Relaxed surfaces of Nb5In2 (I4/mmm)

Miller indices refer to the conventional cell with roughly a = 3.3 Å, c = 24.2 Å. A slab's termination, or an adsorbate's site, needn't be the most stable one. Unless it was free, the lattice is the bulk crystal's, which may come from another functional.

A (001) slab (2 In and 5 Nb atoms), relaxed in r2SCAN with the first 3 atoms held:
7
Lattice="3.4674 0 0 0 3.4674 0 0 0 24.1544" pbc="T T F"
Nb 0 0 10.301
In 1.734 1.734 12.019
Nb 0 0 13.724
Nb 0 0 7.472
Nb 1.734 1.734 8.823
Nb 1.734 1.734 15.068
In 0 0 16.743
